Relaxed structures from a DFT study of one Zr atom on free-standing monolayer 1H-MoS2 with O in place of one S of the upper face

They can include metastable forms and reference structures, such as a clean host or a free molecule. Learned potentials proposed many of the starting structures, and made any amorphous part.

A slab (Mo27OS53Zr), relaxed in r2SCAN+rVV10:
82
Lattice="14.2758 8.2421 0 -14.2758 8.2421 0 0 0 17" pbc="T T F"
S -0.001 0.01 6.298
S -1.61 2.755 6.398
S 1.607 2.755 6.398
S -3.184 5.498 6.439
S -0.001 5.507 6.423
S 3.182 5.498 6.439
S 9.52 5.495 6.449
S -1.594 8.241 6.446
S 1.592 8.241 6.446
S -11.093 8.252 6.413
S 11.091 8.253 6.413
S -9.507 10.991 6.446
S -0.001 10.965 6.439
S 9.505 10.991 6.446
S 4.754 13.737 6.449
S -6.354 5.495 6.453
S 6.352 5.494 6.453
S -7.937 8.246 6.457
S -4.767 8.242 6.454
S 4.765 8.242 6.454
S 7.934 8.246 6.457
S -6.342 10.989 6.458
S -3.172 10.984 6.452
S 3.171 10.984 6.452
S 6.34 10.989 6.457
S -1.578 13.723 6.452
S 1.576 13.723 6.452
Mo -1.573 0.916 7.913
Mo 1.571 0.915 7.913
Mo -0.001 14.731 7.941
Mo -3.171 3.663 7.987
Mo -0.001 3.654 7.954
Mo 3.169 3.663 7.987
Mo 6.346 3.663 8.009
Mo -11.105 6.439 7.99
Mo -7.94 6.41 8.008
Mo -4.763 6.407 8.006
Mo -1.591 6.403 7.99
Mo 1.589 6.403 7.99
Mo 4.761 6.407 8.006
Mo 7.938 6.41 8.008
Mo 11.103 6.439 7.99
Mo -0.001 9.146 8.004
Mo -9.537 9.161 8.003
Mo -6.349 9.158 8.012
Mo -3.18 9.154 8.007
Mo 3.178 9.154 8.007
Mo 6.347 9.158 8.012
Mo 9.535 9.162 8.003
Mo -4.754 11.906 8.012
Mo -1.564 11.863 8.001
Mo 1.563 11.863 8.001
Mo 4.752 11.906 8.012
Mo 7.927 11.905 8.009
O -0.001 0.076 9.023
S -1.561 2.711 9.508
S 1.559 2.711 9.508
S -0.001 5.472 9.529
S -11.172 8.259 9.545
S 11.17 8.259 9.545
S -4.748 2.753 9.554
S 4.746 2.753 9.554
S -9.533 5.505 9.555
S -6.351 5.495 9.563
S -3.168 5.484 9.551
S 3.166 5.484 9.551
S 6.349 5.495 9.563
S 9.531 5.505 9.555
S -7.947 8.245 9.562
S -4.763 8.237 9.564
S -1.591 8.224 9.554
S 1.589 8.224 9.554
S 4.761 8.237 9.564
S 7.945 8.245 9.562
S -6.345 10.99 9.565
S -3.169 10.984 9.563
S -0.001 10.959 9.572
S 3.167 10.984 9.563
S 6.343 10.99 9.565
S -1.583 13.755 9.596
S 1.582 13.755 9.596
Zr 0 15.31 10.702

A slab (Mo27OS53Zr), relaxed in r2SCAN+rVV10:
82
Lattice="14.2758 8.2421 0 -14.2758 8.2421 0 0 0 17" pbc="T T F"
S -4.763 2.756 6.549
S -1.593 2.815 6.502
S 1.591 2.815 6.502
S 4.76 2.756 6.549
S -6.359 5.511 6.548
S -3.191 5.521 6.531
S -0.001 5.533 6.519
S 3.189 5.521 6.531
S 6.356 5.511 6.548
S -11.088 8.208 6.545
S 11.086 8.208 6.545
S -4.775 8.265 6.543
S -1.594 8.272 6.535
S 1.591 8.272 6.535
S 4.772 8.265 6.543
S -9.535 5.508 6.574
S 9.532 5.508 6.574
S -7.944 8.256 6.558
S 7.941 8.256 6.558
S -6.347 11.005 6.555
S -3.174 11.018 6.561
S -0.001 11.019 6.565
S 3.171 11.018 6.561
S 6.345 11.005 6.555
S -1.519 13.791 6.678
S 1.516 13.791 6.678
S -0.001 16.437 6.656
Mo -1.62 0.991 8.03
Mo 1.618 0.99 8.03
Mo -6.345 3.679 8.107
Mo -3.187 3.697 8.092
Mo -0.001 3.704 8.065
Mo 3.184 3.697 8.091
Mo 6.342 3.679 8.107
Mo -7.935 6.425 8.116
Mo -4.769 6.433 8.097
Mo -1.594 6.436 8.082
Mo 1.591 6.436 8.082
Mo 4.766 6.433 8.097
Mo 7.933 6.425 8.116
Mo -9.531 9.171 8.113
Mo -6.356 9.173 8.111
Mo -3.184 9.171 8.1
Mo -0.001 9.171 8.099
Mo 3.181 9.171 8.1
Mo 6.354 9.173 8.11
Mo 9.528 9.171 8.113
Mo -4.768 11.916 8.121
Mo -1.595 11.893 8.143
Mo 1.592 11.893 8.143
Mo 4.766 11.916 8.121
Mo -11.098 6.414 8.156
Mo 11.096 6.414 8.156
Mo -0.001 14.698 8.361
S -3.179 5.528 9.645
S -0.001 5.525 9.627
S 3.176 5.528 9.645
S -1.592 8.251 9.649
S 1.589 8.251 9.649
S -4.76 2.769 9.657
S -1.593 2.804 9.664
S 1.591 2.804 9.664
S 4.757 2.769 9.657
S -9.496 5.499 9.689
S -6.342 5.512 9.663
S 6.339 5.512 9.663
S 9.494 5.5 9.689
S -11.172 8.276 9.67
S -7.944 8.259 9.671
S -4.767 8.256 9.659
S 4.765 8.256 9.659
S 7.942 8.259 9.67
S 11.17 8.276 9.67
S -6.359 11.001 9.67
S -3.197 10.975 9.678
S -0.001 10.97 9.688
S 3.194 10.975 9.678
S 6.356 11.001 9.669
S -1.671 13.659 9.729
S 1.668 13.659 9.729
Zr -0.001 0.795 10.292
O -0.002 15.484 10.498

A slab (Mo27OS53Zr), relaxed in r2SCAN+rVV10:
82
Lattice="14.2758 8.2421 0 -14.2758 8.2421 0 0 0 17" pbc="T T F"
S -14.2 8.22 5.838
S 1.643 2.744 6.034
S -1.58 2.769 5.998
S 0.01 5.52 6.048
S 11.03 8.215 5.956
S -11.067 8.251 6.043
S -1.561 13.722 6.037
S 1.599 13.719 6.043
S -4.705 2.775 6.104
S -3.158 5.44 6.117
S -9.486 5.485 6.083
S -6.319 5.491 6.108
S 3.197 5.481 6.108
S 6.36 5.489 6.115
S -7.907 8.243 6.108
S -4.737 8.229 6.118
S -1.578 8.237 6.101
S 1.605 8.24 6.101
S 4.773 8.235 6.115
S 7.936 8.244 6.097
S -9.495 11 6.108
S -6.327 10.982 6.118
S -3.157 10.984 6.102
S 0.016 10.979 6.087
S 3.19 10.981 6.099
S 6.37 10.983 6.103
S -4.758 13.719 6.083
Mo 12.711 9.084 7.355
Mo 0.02 3.649 7.54
Mo -12.73 9.133 7.517
Mo 0.012 14.719 7.533
Mo -11.102 6.415 7.604
Mo -1.57 6.389 7.645
Mo 1.594 6.395 7.642
Mo -9.516 9.158 7.646
Mo 9.559 9.167 7.621
Mo -1.559 11.921 7.635
Mo 1.594 11.916 7.636
Mo -3.138 14.667 7.587
Mo -3.079 3.608 7.68
Mo 3.181 3.648 7.658
Mo -6.318 3.66 7.657
Mo -7.917 6.407 7.657
Mo -4.733 6.39 7.669
Mo 4.774 6.403 7.671
Mo 7.958 6.412 7.656
Mo -6.326 9.15 7.673
Mo -3.15 9.156 7.666
Mo 0.015 9.153 7.653
Mo 3.183 9.156 7.664
Mo 6.365 9.156 7.664
Mo -7.912 11.902 7.675
Mo -4.734 11.909 7.661
Mo 4.774 11.905 7.652
O -0.056 0.05 8.615
S -11.178 8.247 9.141
S 11.264 8.32 9.111
S -1.529 13.811 9.141
S 1.552 13.803 9.146
S -4.709 2.727 9.198
S 1.513 2.678 9.182
S -0.009 5.415 9.166
S -9.53 5.506 9.192
S -6.328 5.485 9.221
S -3.121 5.454 9.21
S 3.171 5.482 9.212
S 6.374 5.498 9.224
S -7.935 8.237 9.215
S -4.731 8.229 9.225
S -1.565 8.224 9.21
S 1.591 8.224 9.211
S 4.774 8.242 9.222
S 7.981 8.253 9.2
S -9.512 10.976 9.217
S -6.316 10.989 9.226
S -3.134 11.007 9.21
S 0.017 11.003 9.198
S 3.176 11.005 9.207
S 6.365 10.991 9.215
S -4.698 13.766 9.191
Zr -0.852 1.821 9.804
S -2.24 2.959 11.162

A slab (Mo27OS53Zr, net moment 2 μB), relaxed in r2SCAN+rVV10:
82
Lattice="14.2758 8.2421 0 -14.2758 8.2421 0 0 0 17" pbc="T T F"
Zr -1.675 0.97 6.101
S -14.18 8.199 7.417
S 11.009 8.209 7.617
S 1.611 2.746 7.722
S -1.597 2.793 7.707
S -11.084 8.255 7.727
S -1.573 13.711 7.714
S 1.58 13.716 7.731
S -4.777 2.758 7.754
S -9.515 5.493 7.763
S -6.351 5.504 7.781
S -3.186 5.514 7.772
S 0.01 5.517 7.76
S 3.177 5.498 7.777
S 6.34 5.494 7.782
S -7.932 8.245 7.78
S -4.764 8.248 7.789
S -1.589 8.245 7.783
S 1.59 8.248 7.784
S 4.753 8.242 7.789
S 7.906 8.241 7.767
S -9.507 10.994 7.771
S -6.35 10.985 7.784
S -3.176 10.982 7.776
S 0.004 10.976 7.769
S 3.171 10.987 7.779
S 6.335 10.99 7.78
S -4.773 13.716 7.757
Mo -1.523 0.899 9.226
Mo -12.736 9.125 9.224
Mo -0.008 14.705 9.229
Mo 3.169 3.65 9.315
Mo -6.349 3.665 9.327
Mo -3.187 3.663 9.306
Mo 0.024 3.656 9.286
Mo 6.343 3.663 9.339
Mo -11.122 6.422 9.289
Mo -7.943 6.414 9.333
Mo -4.763 6.414 9.34
Mo -1.586 6.405 9.329
Mo 1.588 6.411 9.333
Mo 4.757 6.407 9.342
Mo 7.936 6.412 9.325
Mo -9.532 9.161 9.322
Mo -6.353 9.159 9.344
Mo -3.173 9.161 9.341
Mo 0 9.158 9.337
Mo 3.169 9.163 9.344
Mo 6.342 9.159 9.339
Mo 9.512 9.166 9.298
Mo -4.759 11.905 9.332
Mo -1.576 11.912 9.31
Mo 1.578 11.915 9.32
Mo 4.75 11.912 9.333
Mo -3.148 14.632 9.283
O 14.268 8.239 10.247
S -1.553 2.692 10.814
S 1.557 2.679 10.838
S -11.183 8.248 10.842
S 11.183 8.248 10.796
S -1.545 13.791 10.834
S 1.54 13.8 10.839
S -4.748 2.74 10.872
S 4.743 2.741 10.885
S -9.551 5.513 10.874
S -6.354 5.494 10.891
S -3.168 5.479 10.884
S 0.003 5.467 10.872
S 3.164 5.474 10.888
S 6.354 5.498 10.892
S 9.546 5.51 10.869
S -7.956 8.244 10.892
S -4.761 8.244 10.899
S -1.585 8.235 10.892
S 1.584 8.24 10.896
S 4.758 8.243 10.899
S 7.953 8.245 10.88
S -6.344 10.994 10.897
S -3.159 11.008 10.886
S -0.002 11.005 10.882
S 3.159 11.009 10.891
S 6.342 10.996 10.89

A slab (Mo27OS53Zr, net moment 2 μB), relaxed in r2SCAN+rVV10:
82
Lattice="14.2758 8.2421 0 -14.2758 8.2421 0 0 0 17" pbc="T T F"
Zr 0.024 1.684 5.94
S 0 0.018 7.728
S -1.571 2.728 7.889
S 1.569 2.725 7.897
S -4.771 2.755 7.934
S 4.768 2.753 7.933
S -9.516 5.494 7.929
S -6.349 5.5 7.947
S -3.184 5.497 7.94
S -0.003 5.505 7.925
S 3.18 5.497 7.938
S 6.347 5.5 7.944
S 9.514 5.495 7.927
S -7.934 8.247 7.943
S -1.591 8.242 7.946
S 1.587 8.242 7.946
S 4.758 8.246 7.949
S 7.932 8.248 7.941
S -11.104 8.258 7.901
S 11.101 8.259 7.898
S -6.343 10.99 7.944
S -3.171 10.99 7.941
S -0.001 10.984 7.935
S 3.169 10.99 7.941
S 6.34 10.991 7.945
S -1.578 13.727 7.899
S 1.577 13.727 7.9
S -4.762 8.246 7.95
Mo -12.731 9.107 9.441
Mo 12.73 9.11 9.436
Mo -0.001 14.704 9.414
Mo -6.35 3.666 9.5
Mo -3.176 3.654 9.491
Mo -0.002 3.655 9.477
Mo 3.173 3.654 9.486
Mo 6.348 3.666 9.498
Mo -11.119 6.425 9.461
Mo -7.942 6.415 9.497
Mo -4.762 6.411 9.504
Mo -1.59 6.403 9.495
Mo 1.587 6.402 9.494
Mo 4.759 6.411 9.501
Mo 7.939 6.416 9.494
Mo 11.117 6.425 9.459
Mo -9.536 9.163 9.486
Mo -6.35 9.162 9.504
Mo -3.172 9.163 9.503
Mo -0.002 9.159 9.499
Mo 3.169 9.162 9.503
Mo 6.347 9.161 9.503
Mo 9.533 9.164 9.485
Mo -4.754 11.913 9.495
Mo -1.579 11.919 9.484
Mo 1.576 11.918 9.485
Mo 4.751 11.912 9.496
O -0.002 16.467 10.471
S -4.751 2.748 11.048
S -1.561 2.689 11.019
S 1.559 2.69 11.02
S 4.747 2.749 11.046
S -9.545 5.511 11.04
S -0.002 5.476 11.045
S 9.543 5.512 11.037
S -11.16 8.242 11.029
S 11.159 8.244 11.025
S -0.002 11.004 11.047
S -1.551 13.793 11.014
S 1.548 13.792 11.015
S -6.355 5.499 11.056
S -3.171 5.478 11.053
S 3.168 5.476 11.05
S 6.352 5.499 11.054
S -7.953 8.249 11.052
S -4.761 8.246 11.06
S -1.586 8.237 11.055
S 1.583 8.237 11.054
S 4.758 8.244 11.059
S 7.951 8.248 11.05
S -6.341 10.998 11.056
S -3.161 11.008 11.051
S 3.158 11.006 11.051
S 6.338 10.996 11.057

A slab (Mo27OS53Zr), relaxed in r2SCAN+rVV10:
82
Lattice="14.2758 8.2421 0 -14.2758 8.2421 0 0 0 17" pbc="T T F"
S -4.774 2.761 6.523
S -1.572 2.864 6.508
S -9.514 5.497 6.544
S -6.342 5.514 6.537
S -3.174 5.548 6.541
S 7.889 8.224 6.542
S 11.017 8.18 6.51
S 6.334 10.984 6.537
S 1.591 2.704 6.639
S 4.745 2.76 6.6
S 0.013 5.504 6.59
S 3.16 5.464 6.607
S 6.333 5.487 6.584
S 1.574 8.237 6.585
S 4.734 8.22 6.565
S -11.115 8.261 6.591
S -7.926 8.262 6.561
S -4.749 8.283 6.565
S -1.582 8.264 6.583
S -6.343 11.011 6.586
S -3.149 11.022 6.606
S -0.013 11.002 6.599
S 3.163 10.981 6.56
S -4.755 13.729 6.591
S 1.569 13.744 6.59
S -1.542 13.76 6.637
S -0.063 0.041 6.688
Mo -1.806 1.051 8.002
Mo -6.353 3.673 8.084
Mo -3.191 3.715 8.078
Mo 6.341 3.667 8.149
Mo -11.079 6.401 8.122
Mo -7.924 6.415 8.1
Mo -4.764 6.44 8.103
Mo -1.59 6.429 8.13
Mo 4.75 6.402 8.143
Mo 7.919 6.412 8.131
Mo -9.499 9.159 8.137
Mo -6.34 9.172 8.127
Mo -3.166 9.177 8.142
Mo 0 9.166 8.148
Mo 3.168 9.154 8.126
Mo 6.322 9.154 8.104
Mo 9.469 9.155 8.078
Mo 1.599 11.896 8.136
Mo 4.762 11.904 8.1
Mo 3.165 3.643 8.182
Mo 0.008 3.68 8.153
Mo 1.585 6.414 8.154
Mo -12.665 9.109 8.195
Mo -4.758 11.913 8.154
Mo -1.568 11.928 8.181
Mo -3.176 14.644 8.153
Mo 0.059 14.66 8.193
S -4.776 2.762 9.632
S -6.343 5.496 9.649
O -13.741 7.937 9.624
S 6.348 10.995 9.649
S 1.551 2.695 9.75
S -1.607 2.823 9.723
S -9.491 5.484 9.664
S -3.197 5.519 9.662
S -0.008 5.518 9.701
S 3.169 5.495 9.716
S 6.342 5.502 9.699
S 9.498 5.498 9.702
S -11.031 8.216 9.7
S -7.91 8.232 9.676
S -1.59 8.248 9.698
S 4.753 8.246 9.682
S 11.036 8.23 9.723
S -4.761 8.252 9.681
S 1.591 8.252 9.7
S 7.904 8.259 9.663
S -9.505 10.978 9.714
S -6.346 10.988 9.7
S -3.169 10.999 9.715
S 0.02 10.991 9.713
S 3.196 10.983 9.676
S 1.649 13.693 9.699
S -1.554 13.798 9.748
Zr -0.923 0.542 10.492

A slab (Mo27OS53Zr, net moment 2 μB), relaxed in r2SCAN+rVV10:
82
Lattice="14.2758 8.2421 0 -14.2758 8.2421 0 0 0 17" pbc="T T F"
S -14.121 8.179 5.957
S 1.611 2.765 6.243
S -1.586 2.865 6.222
S -9.469 5.486 6.225
S 11.007 8.211 6.202
S -11.018 8.252 6.187
S 1.629 13.694 6.186
S -4.744 2.792 6.281
S 4.791 2.768 6.268
S -6.318 5.504 6.269
S -3.153 5.518 6.296
S 0.033 5.502 6.295
S 3.19 5.501 6.291
S 6.366 5.497 6.295
S -1.565 8.242 6.299
S 1.602 8.242 6.29
S 4.764 8.234 6.288
S 7.899 8.215 6.262
S -7.885 8.258 6.256
S -4.727 8.255 6.292
S -6.314 11.004 6.289
S -3.152 11 6.289
S 0.008 10.985 6.265
S 3.192 10.973 6.256
S 6.364 10.986 6.264
S -4.714 13.75 6.305
S -1.603 13.759 6.256
Zr -1.448 0.849 7.677
Mo -11.073 6.412 7.747
Mo -12.655 9.107 7.688
Mo 0.074 14.69 7.689
Mo -6.356 3.682 7.829
Mo 0.035 3.662 7.832
Mo 3.191 3.652 7.826
Mo -7.913 6.424 7.808
Mo -4.739 6.423 7.848
Mo -9.487 9.16 7.8
Mo -6.321 9.168 7.839
Mo 0.022 9.168 7.843
Mo 3.188 9.163 7.84
Mo 6.35 9.159 7.834
Mo 9.496 9.186 7.783
Mo -7.908 11.907 7.844
Mo -1.556 11.93 7.821
Mo 1.611 11.912 7.797
Mo 4.771 11.911 7.805
Mo -3.171 3.707 7.855
Mo -1.563 6.411 7.859
Mo 1.609 6.417 7.855
Mo 4.774 6.409 7.851
Mo 7.954 6.413 7.85
Mo 11.121 6.456 7.86
Mo -3.145 9.172 7.852
Mo -4.733 11.913 7.852
O -14.146 8.194 8.738
S 1.599 2.645 9.332
S -9.521 5.514 9.342
S -11.121 8.23 9.31
S -1.477 13.826 9.317
S 1.599 13.791 9.309
S -6.355 5.521 9.383
S -3.158 5.519 9.42
S 0.035 5.484 9.405
S 3.19 5.474 9.401
S 6.364 5.491 9.406
S -7.926 8.247 9.375
S 4.773 8.247 9.401
S 7.959 8.247 9.386
S -4.74 8.257 9.403
S -1.557 8.255 9.407
S 1.607 8.257 9.404
S -9.505 10.973 9.379
S -6.325 10.993 9.404
S -3.128 11.017 9.4
S 0.031 11.023 9.377
S 3.183 11.017 9.373
S 6.328 11.004 9.378
S -4.735 13.748 9.403
S -1.578 2.744 9.513
S -4.785 2.842 9.465
Mo 11.058 9.3 9.837
S 11.229 7.579 11.043

A slab (Mo27OS53Zr), relaxed in r2SCAN+rVV10:
82
Lattice="14.2758 8.2421 0 -14.2758 8.2421 0 0 0 17" pbc="T T F"
S -0.008 0.098 5.337
Zr -0.005 1.152 7.286
S -1.612 2.755 8.46
S 1.608 2.753 8.457
S -6.356 5.498 8.547
S -3.188 5.512 8.533
S -0.001 5.51 8.526
S 3.186 5.512 8.533
S 6.354 5.498 8.547
S -11.134 8.209 8.494
S -7.946 8.239 8.544
S 7.944 8.239 8.544
S 11.133 8.21 8.494
S -1.591 8.251 8.55
S 1.589 8.251 8.55
S -9.497 10.983 8.529
S 9.495 10.984 8.529
S -4.751 13.728 8.546
S 4.749 13.728 8.546
S -1.57 13.751 8.517
S 1.568 13.75 8.517
S 4.765 8.25 8.554
S -4.767 8.25 8.554
S -6.34 10.986 8.55
S -3.166 10.995 8.552
S -0.001 10.993 8.551
S 3.164 10.995 8.552
S 6.338 10.985 8.55
O -0.001 16.421 8.916
Mo -0.002 3.647 10.05
Mo -12.739 9.118 10.036
Mo 12.738 9.12 10.036
Mo -0.001 14.704 10.049
Mo -3.182 3.655 10.061
Mo 3.179 3.654 10.06
Mo -7.946 6.408 10.101
Mo -4.765 6.41 10.101
Mo -1.589 6.405 10.09
Mo 1.587 6.404 10.09
Mo 4.763 6.41 10.101
Mo 7.944 6.408 10.101
Mo -9.555 9.153 10.079
Mo -6.36 9.157 10.107
Mo -3.174 9.163 10.11
Mo -0.001 9.159 10.106
Mo 3.172 9.163 10.11
Mo 6.358 9.156 10.107
Mo 9.554 9.153 10.079
Mo -7.931 11.902 10.097
Mo -4.755 11.905 10.107
Mo -1.576 11.924 10.099
Mo 1.574 11.924 10.099
Mo 4.753 11.905 10.107
Mo 7.929 11.902 10.097
Mo -3.147 14.654 10.085
Mo 3.146 14.654 10.085
S -4.738 2.74 11.636
S -1.554 2.678 11.596
S 1.552 2.676 11.594
S 4.735 2.74 11.635
S -3.17 5.469 11.642
S -0.001 5.462 11.629
S 3.168 5.468 11.641
S -11.2 8.242 11.63
S 11.199 8.243 11.629
S -1.533 13.802 11.644
S 1.531 13.802 11.643
S -6.352 5.493 11.657
S 6.35 5.493 11.657
S -7.971 8.245 11.651
S -4.768 8.241 11.662
S -1.588 8.233 11.658
S 1.586 8.233 11.658
S 4.766 8.241 11.661
S 7.969 8.246 11.65
S -6.351 10.989 11.661
S -3.16 11.004 11.663
S -0.001 11.001 11.658
S 3.158 11.004 11.663
S 6.349 10.989 11.661
S -4.737 13.743 11.652
S 4.735 13.743 11.652

A slab (Mo27OS53Zr), relaxed in r2SCAN+rVV10:
82
Lattice="14.2758 8.2421 0 -14.2758 8.2421 0 0 0 17" pbc="T T F"
S -0.001 15.756 5.659
Zr -0.001 0.743 7.333
S -1.582 2.682 8.196
S 1.579 2.682 8.195
S -9.532 5.509 8.202
S -6.35 5.507 8.201
S -3.174 5.492 8.201
S -0.001 5.486 8.202
S 3.171 5.492 8.201
S 6.348 5.507 8.201
S 9.53 5.509 8.203
S -11.169 8.243 8.193
S 11.167 8.243 8.194
S -7.948 8.254 8.2
S -4.756 8.257 8.202
S -1.585 8.254 8.202
S 1.583 8.254 8.201
S 4.754 8.257 8.202
S 7.946 8.254 8.2
S -9.511 10.991 8.198
S -6.34 11.001 8.201
S -3.156 11.023 8.203
S -0.001 11.021 8.2
S 3.154 11.023 8.203
S 6.338 11.001 8.201
S 9.509 10.991 8.199
S -1.551 13.814 8.193
S 1.549 13.814 8.193
Mo 3.174 3.647 9.75
Mo -0.001 14.832 9.702
Mo -3.176 3.647 9.75
Mo -0.001 3.643 9.757
Mo -6.347 3.671 9.755
Mo 6.345 3.671 9.755
Mo -11.126 6.436 9.757
Mo -7.94 6.423 9.756
Mo -4.757 6.418 9.753
Mo -1.586 6.41 9.753
Mo 1.583 6.41 9.753
Mo 4.755 6.417 9.753
Mo 7.938 6.423 9.756
Mo 11.124 6.436 9.757
Mo -12.732 9.075 9.8
Mo 12.73 9.075 9.801
Mo -9.541 9.165 9.757
Mo -6.35 9.168 9.754
Mo -3.167 9.18 9.756
Mo -0.001 9.178 9.756
Mo 3.165 9.18 9.756
Mo 6.348 9.168 9.754
Mo 9.539 9.165 9.757
Mo -4.752 11.922 9.756
Mo 4.75 11.922 9.756
Mo -1.568 11.956 9.758
Mo 1.566 11.956 9.757
O -0.001 0.02 10.86
S -1.558 2.722 11.32
S 1.556 2.722 11.319
S -4.752 2.754 11.31
S 4.75 2.754 11.309
S -9.532 5.509 11.311
S -6.348 5.506 11.31
S -3.171 5.483 11.306
S -0.001 5.483 11.305
S 3.169 5.483 11.306
S 6.345 5.506 11.309
S 9.529 5.508 11.311
S -11.126 8.236 11.34
S 11.124 8.237 11.341
S -7.943 8.255 11.31
S -4.756 8.255 11.308
S -1.585 8.251 11.308
S 1.583 8.251 11.308
S 4.754 8.255 11.308
S 7.94 8.255 11.31
S -6.342 11 11.31
S -3.155 11.022 11.311
S -0.001 11.022 11.31
S 3.153 11.022 11.311
S 6.34 11 11.31
S -1.525 13.826 11.301
S 1.523 13.826 11.3

A slab (Mo27OS53Zr, net moment 2 μB), relaxed in r2SCAN+rVV10:
82
Lattice="14.2758 8.2421 0 -14.2758 8.2421 0 0 0 17" pbc="T T F"
S -0.012 15.76 5.658
Zr -0.003 0.743 7.334
S -1.582 2.68 8.197
S 1.581 2.679 8.197
S -9.531 5.506 8.205
S -6.35 5.504 8.203
S -3.173 5.489 8.203
S -0.001 5.483 8.204
S 3.172 5.489 8.203
S 6.349 5.504 8.203
S 9.53 5.506 8.205
S -11.167 8.239 8.195
S 11.167 8.24 8.196
S -7.947 8.251 8.202
S -4.755 8.254 8.204
S -1.585 8.251 8.203
S 1.584 8.251 8.203
S 4.754 8.254 8.204
S 7.946 8.251 8.203
S -9.511 10.988 8.2
S -6.339 10.998 8.203
S -3.156 11.02 8.205
S -0.001 11.017 8.201
S 3.155 11.019 8.205
S 6.338 10.998 8.203
S 9.509 10.988 8.201
S -1.551 13.811 8.194
S 1.551 13.811 8.194
Mo 0 14.829 9.702
Mo -3.176 3.644 9.752
Mo -0.001 3.64 9.758
Mo 3.175 3.643 9.752
Mo -6.346 3.668 9.757
Mo 6.345 3.668 9.757
Mo -11.125 6.433 9.759
Mo -7.94 6.421 9.759
Mo -4.757 6.415 9.756
Mo -1.585 6.407 9.755
Mo 1.584 6.407 9.755
Mo 4.755 6.414 9.755
Mo 7.939 6.421 9.759
Mo 11.124 6.433 9.758
Mo -12.732 9.07 9.801
Mo 12.73 9.072 9.802
Mo -9.54 9.162 9.759
Mo -6.35 9.165 9.757
Mo -3.166 9.177 9.758
Mo -0.001 9.175 9.757
Mo 3.165 9.177 9.758
Mo 6.348 9.165 9.757
Mo 9.539 9.162 9.759
Mo -4.751 11.919 9.758
Mo 4.75 11.919 9.759
Mo -1.567 11.952 9.759
Mo 1.566 11.953 9.759
O -0.001 0.017 10.861
S -1.557 2.719 11.321
S 1.556 2.718 11.321
S -4.752 2.751 11.312
S 4.75 2.751 11.312
S -9.531 5.505 11.313
S -6.347 5.503 11.312
S -3.171 5.48 11.308
S -0.001 5.48 11.307
S 3.17 5.48 11.308
S 6.346 5.503 11.312
S 9.53 5.506 11.313
S -11.126 8.234 11.342
S -1.585 8.248 11.31
S 1.583 8.248 11.31
S 11.125 8.234 11.342
S -7.942 8.253 11.312
S -4.756 8.252 11.31
S 4.754 8.252 11.31
S 7.941 8.252 11.312
S -6.342 10.997 11.313
S -3.154 11.019 11.313
S -0.001 11.019 11.312
S 3.153 11.019 11.313
S 6.34 10.997 11.313
S -1.524 13.823 11.302
S 1.523 13.823 11.302

A slab (Mo27OS53Zr), relaxed in r2SCAN+rVV10:
82
Lattice="14.2758 8.2421 0 -14.2758 8.2421 0 0 0 17" pbc="T T F"
S 11.057 7.502 6.121
Mo 11.166 9.269 7.281
S -14.223 8.22 7.51
S -4.728 2.81 7.583
S -1.576 2.81 7.629
S -9.48 5.491 7.642
S -11.049 8.248 7.614
S -4.778 13.717 7.638
S -1.517 13.733 7.623
S 1.628 13.714 7.614
S 1.626 2.74 7.654
S -6.325 5.509 7.664
S -3.152 5.526 7.667
S 0.037 5.521 7.67
S 3.193 5.498 7.671
S 6.35 5.496 7.661
S 4.775 8.243 7.673
S -7.899 8.25 7.653
S -4.732 8.256 7.667
S -1.559 8.252 7.673
S 1.61 8.257 7.67
S 7.945 8.252 7.689
S -9.493 10.997 7.659
S -6.329 10.99 7.655
S -3.142 10.992 7.653
S 0.027 10.992 7.658
S 3.197 10.988 7.661
S 6.35 10.985 7.668
Mo 11.128 6.467 9.109
Mo -12.655 9.104 9.147
Mo 0.071 14.679 9.136
Mo -6.34 3.668 9.216
Mo -3.177 3.719 9.239
Mo 0.047 3.687 9.221
Mo 3.193 3.653 9.218
Mo -11.073 6.413 9.178
Mo -7.911 6.42 9.21
Mo -4.739 6.427 9.223
Mo -1.56 6.421 9.23
Mo 1.614 6.428 9.227
Mo 4.774 6.41 9.229
Mo 7.946 6.407 9.209
Mo -9.489 9.157 9.204
Mo -6.323 9.166 9.218
Mo -3.146 9.173 9.223
Mo 0.025 9.173 9.226
Mo 3.192 9.167 9.227
Mo 6.349 9.161 9.237
Mo -7.91 11.907 9.216
Mo -4.735 11.904 9.203
Mo -1.558 11.927 9.203
Mo 1.614 11.916 9.208
Mo 4.777 11.913 9.215
Mo 9.499 9.199 9.265
Zr -1.427 0.862 9.444
O -14.088 8.155 10.282
S 1.594 2.678 10.744
S -11.096 8.234 10.742
S -4.684 13.764 10.711
S -1.56 13.829 10.69
S 1.604 13.772 10.742
S -4.752 2.785 10.787
S -9.506 5.51 10.76
S -6.338 5.498 10.773
S -3.16 5.533 10.793
S 0.044 5.506 10.785
S 3.19 5.483 10.783
S 6.371 5.49 10.776
S -7.913 8.248 10.771
S 4.765 8.242 10.789
S 7.911 8.212 10.801
S 11.009 8.184 10.84
S -4.738 8.26 10.779
S -1.561 8.258 10.784
S 1.608 8.259 10.787
S -9.496 10.983 10.77
S -6.317 11.002 10.771
S -3.14 11.02 10.768
S 0.019 11.021 10.769
S 3.19 11.008 10.777
S 6.36 11.006 10.781
S -1.561 2.893 10.878
